Relaxed point defects in ZnSiP2 (I-42d)

Each is one defect in a periodic cell, named by the atoms that it adds and removes. Nearby atoms may have rearranged, and its site needn't be the most stable one. Unless it was free, the lattice is the bulk crystal's, which may come from another functional.

One Zn vacancy (P32Si16Zn15, net moment 1.6 μB), relaxed in r2SCAN:
63
Lattice="-10.7553 0 0 0 -10.7553 0 16.133 16.133 10.4661" pbc="T T T"
Si -8.078 -8.08 0.006
Zn -5.378 -5.378 0
Zn 0 -5.378 0.002
Si -2.678 -2.676 0.006
P -1.387 -1.289 1.205
P 1.387 1.289 1.205
P -6.808 -6.728 1.313
P -1.434 -6.723 1.311
P -3.948 -4.027 1.313
P 1.434 -4.033 1.311
P -6.808 -1.348 1.308
P -3.947 1.348 1.308
Si -2.686 -5.373 2.615
Si 2.686 -5.382 2.615
Zn -5.381 -2.685 2.624
Zn -0.01 -2.641 2.568
Si -2.665 -0.021 2.568
Si 2.665 0.021 2.568
Zn 0.01 2.641 2.568
Zn -5.374 2.685 2.624
P -1.338 -4.1 3.914
P 4.03 -4.127 3.928
P -4.022 -1.253 3.918
P 1.347 -1.247 3.909
P -1.347 1.247 3.909
P 4.022 1.253 3.918
P -4.03 4.127 3.928
P 1.338 4.1 3.914
Zn 2.687 -2.681 5.229
Si 0 0 5.222
Si 5.378 0 5.233
Zn -2.687 2.681 5.229
Zn 2.697 2.69 5.237
Si 0 5.378 5.233
Si 5.378 5.378 5.244
Zn 8.059 8.065 5.237
P 1.25 1.348 6.538
P 6.631 1.356 6.548
P 4.125 9.4 6.548
P 9.505 9.407 6.538
P 4.13 4.03 6.557
P 9.478 4.04 6.553
P 1.278 6.716 6.553
P 6.625 6.725 6.557
Zn 2.693 10.759 7.842
Zn 8.062 10.752 7.842
Si 5.398 2.713 7.898
Si 10.751 2.692 7.851
Zn 2.736 5.387 7.898
Zn 8.019 5.368 7.898
Si 5.357 8.042 7.898
Si 10.76 8.063 7.851
P 12.1 3.943 9.155
P 9.41 6.812 9.155
P 6.726 9.325 9.158
P 12.106 9.325 9.153
P 4.029 12.186 9.158
P 9.405 12.185 9.153
P 6.667 3.991 9.262
P 4.089 6.764 9.262
Zn 10.755 5.378 10.464
Si 13.457 8.055 10.461
Si 8.053 13.455 10.461
